Relaxed structures: Mg(0001) on N-ended Ta2N(0001) (ε-Fe2N structure)

The metal film is strained to fit the substrate, and the learned potential PET-MAD placed it. DFT then relaxed the substrate's upper half and the film's two nearest planes, with the rest of the film rigid.

The strained film alone (68 Mg atoms), relaxed in r2SCAN+rVV10:
68
Lattice="5.2789 0 0 0 27.4301 0 0 0 28.6072" pbc="T T F"
Mg 4.91 3.7 15.243
Mg 5.249 0.446 15.292
Mg 2.455 2.08 15.297
Mg 2.098 5.297 15.323
Mg 4.571 6.941 15.284
Mg 1.8 8.574 15.282
Mg 4.296 10.183 15.274
Mg 1.516 11.788 15.287
Mg 4.021 13.404 15.281
Mg 1.241 15.012 15.278
Mg 3.736 16.616 15.275
Mg 0.941 18.217 15.274
Mg 3.407 19.825 15.278
Mg 0.606 21.421 15.277
Mg 3.089 23.026 15.284
Mg 0.286 24.653 15.293
Mg 2.77 26.258 15.294
Mg 3.381 0.551 17.894
Mg 0.573 2.183 17.868
Mg 3.076 3.798 17.901
Mg 0.272 5.418 17.912
Mg 2.757 7.025 17.899
Mg 5.241 8.635 17.874
Mg 2.446 10.252 17.892
Mg 4.926 11.867 17.89
Mg 2.127 13.483 17.886
Mg 4.6 15.098 17.893
Mg 1.798 16.713 17.892
Mg 4.284 18.325 17.883
Mg 1.501 19.93 17.886
Mg 4.001 21.537 17.89
Mg 1.212 23.145 17.89
Mg 3.693 24.757 17.897
Mg 0.896 26.372 17.894
Mg 5.275 0.457 20.519
Mg 2.48 2.07 20.519
Mg 4.964 3.684 20.519
Mg 2.17 5.298 20.519
Mg 4.654 6.911 20.519
Mg 1.859 8.525 20.519
Mg 4.343 10.138 20.519
Mg 1.548 11.752 20.519
Mg 4.033 13.365 20.519
Mg 1.238 14.979 20.519
Mg 3.722 16.592 20.519
Mg 0.927 18.206 20.519
Mg 3.412 19.819 20.519
Mg 0.617 21.433 20.519
Mg 3.101 23.047 20.519
Mg 0.306 24.66 20.519
Mg 2.791 26.274 20.519
Mg 3.515 0.457 23.082
Mg 0.72 2.07 23.082
Mg 3.205 3.684 23.082
Mg 0.41 5.298 23.082
Mg 2.894 6.911 23.082
Mg 0.099 8.525 23.082
Mg 2.584 10.138 23.082
Mg 5.068 11.752 23.082
Mg 2.273 13.365 23.082
Mg 4.757 14.979 23.082
Mg 1.962 16.592 23.082
Mg 4.447 18.206 23.082
Mg 1.652 19.819 23.082
Mg 4.136 21.433 23.082
Mg 1.341 23.046 23.082
Mg 3.826 24.66 23.082
Mg 1.031 26.274 23.082

The substrate's slab alone (36 N and 72 Ta atoms), relaxed in r2SCAN+rVV10:
108
Lattice="5.2789 0 0 0 27.4301 0 0 0 28.6072" pbc="T T F"
Ta 1.843 -0.001 5.504
Ta 4.36 1.595 5.501
Ta 1.722 2.978 5.5
Ta 4.483 4.571 5.504
Ta 1.721 6.167 5.501
Ta 4.362 7.549 5.5
Ta 1.843 9.143 5.504
Ta 4.36 10.739 5.501
Ta 1.722 12.121 5.5
Ta 4.483 13.714 5.504
Ta 1.721 15.31 5.501
Ta 4.362 16.693 5.5
Ta 1.843 18.286 5.504
Ta 4.36 19.882 5.501
Ta 1.722 21.264 5.5
Ta 4.482 22.858 5.504
Ta 1.721 24.454 5.501
Ta 4.362 25.836 5.5
N 0.001 0 6.625
N 2.64 4.572 6.625
N 0.001 9.144 6.625
N 2.64 13.715 6.625
N 0.001 18.287 6.625
N 2.64 22.859 6.625
Ta 3.531 0 7.868
Ta 0.874 1.514 7.87
Ta 3.513 3.058 7.87
Ta 0.892 4.572 7.868
Ta 3.513 6.085 7.87
Ta 0.874 7.63 7.87
Ta 3.531 9.143 7.868
Ta 0.874 10.657 7.87
Ta 3.513 12.202 7.87
Ta 0.892 13.715 7.868
Ta 3.513 15.229 7.87
Ta 0.874 16.773 7.87
Ta 3.531 18.287 7.868
Ta 0.874 19.8 7.87
Ta 3.513 21.345 7.87
Ta 0.892 22.858 7.868
Ta 3.513 24.372 7.87
Ta 0.874 25.917 7.87
N 2.639 1.524 9.115
N 0 3.048 9.115
N 0 6.096 9.115
N 2.639 7.62 9.115
N 2.639 10.667 9.115
N 0 12.191 9.115
N 0 15.239 9.115
N 2.639 16.763 9.115
N 2.639 19.811 9.115
N 0 21.335 9.115
N 0 24.382 9.115
N 2.639 25.906 9.115
Ta 1.77 0 10.378
Ta 4.394 1.532 10.377
Ta 1.754 3.04 10.377
Ta 4.409 4.572 10.378
Ta 1.755 6.103 10.377
Ta 4.394 7.612 10.377
Ta 1.77 9.144 10.378
Ta 4.394 10.675 10.377
Ta 1.755 12.183 10.377
Ta 4.409 13.715 10.378
Ta 1.755 15.247 10.377
Ta 4.394 16.755 10.377
Ta 1.77 18.287 10.378
Ta 4.394 19.818 10.377
Ta 1.755 21.327 10.377
Ta 4.409 22.859 10.378
Ta 1.755 24.39 10.377
Ta 4.394 25.898 10.377
N 0 0 11.552
N 2.64 4.571 11.552
N 0 9.143 11.552
N 2.64 13.715 11.552
N 0 18.287 11.552
N 2.64 22.858 11.552
Ta 3.473 0 12.804
Ta 0.903 1.562 12.803
Ta 3.543 3.008 12.803
Ta 0.834 4.572 12.804
Ta 3.542 6.134 12.803
Ta 0.903 7.58 12.803
Ta 3.473 9.144 12.804
Ta 0.903 10.706 12.803
Ta 3.543 12.152 12.803
Ta 0.834 13.715 12.804
Ta 3.542 15.277 12.803
Ta 0.903 16.724 12.803
Ta 3.473 18.287 12.804
Ta 0.903 19.849 12.803
Ta 3.543 21.295 12.803
Ta 0.834 22.859 12.804
Ta 3.542 24.421 12.803
Ta 0.903 25.867 12.803
N 2.639 1.524 13.729
N 0.001 3.047 13.728
N 0 6.096 13.729
N 2.64 7.619 13.728
N 2.639 10.668 13.729
N 0.001 12.191 13.728
N 0 15.239 13.729
N 2.64 16.762 13.728
N 2.639 19.811 13.729
N 0.001 21.334 13.728
N 0 24.383 13.729
N 2.64 25.906 13.728

The strained film alone (68 Mg atoms), relaxed in r2SCAN+rVV10:
68
Lattice="5.2789 0 0 0 27.4301 0 0 0 28.6072" pbc="T T F"
Mg 2.824 0.968 15.867
Mg 0.03 2.581 15.867
Mg 2.514 4.195 15.867
Mg 4.998 5.808 15.867
Mg 2.203 7.422 15.867
Mg 4.687 9.035 15.867
Mg 1.893 10.649 15.867
Mg 4.377 12.262 15.867
Mg 1.582 13.876 15.867
Mg 4.066 15.489 15.867
Mg 1.272 17.103 15.867
Mg 3.756 18.717 15.867
Mg 0.961 20.33 15.867
Mg 3.445 21.944 15.867
Mg 0.651 23.557 15.867
Mg 3.135 25.171 15.867
Mg 0.34 26.784 15.867
Mg 0.971 1.084 18.493
Mg 3.456 2.697 18.493
Mg 0.661 4.311 18.493
Mg 3.145 5.924 18.493
Mg 0.35 7.538 18.493
Mg 2.835 9.151 18.493
Mg 0.04 10.765 18.493
Mg 2.524 12.379 18.493
Mg 5.008 13.992 18.493
Mg 2.213 15.605 18.493
Mg 4.698 17.219 18.493
Mg 1.903 18.833 18.493
Mg 4.387 20.446 18.493
Mg 1.592 22.06 18.493
Mg 4.077 23.673 18.493
Mg 1.282 25.287 18.493
Mg 3.766 26.9 18.493
Mg 2.806 0.987 21.11
Mg 0.012 2.6 21.11
Mg 2.496 4.214 21.11
Mg 4.98 5.828 21.11
Mg 2.185 7.441 21.11
Mg 4.669 9.055 21.11
Mg 1.875 10.668 21.11
Mg 4.359 12.282 21.11
Mg 1.564 13.895 21.11
Mg 4.048 15.509 21.11
Mg 1.254 17.122 21.11
Mg 3.738 18.736 21.11
Mg 0.943 20.349 21.11
Mg 3.427 21.963 21.11
Mg 0.632 23.576 21.11
Mg 3.117 25.19 21.11
Mg 0.322 26.803 21.11
Mg 1.047 0.987 23.673
Mg 3.531 2.6 23.673
Mg 0.736 4.214 23.673
Mg 3.22 5.828 23.673
Mg 0.425 7.441 23.673
Mg 2.91 9.055 23.673
Mg 0.115 10.668 23.673
Mg 2.599 12.282 23.673
Mg 5.083 13.895 23.673
Mg 2.289 15.509 23.673
Mg 4.773 17.122 23.673
Mg 1.978 18.736 23.673
Mg 4.462 20.349 23.673
Mg 1.668 21.963 23.673
Mg 4.152 23.576 23.673
Mg 1.357 25.19 23.673
Mg 3.841 26.803 23.673
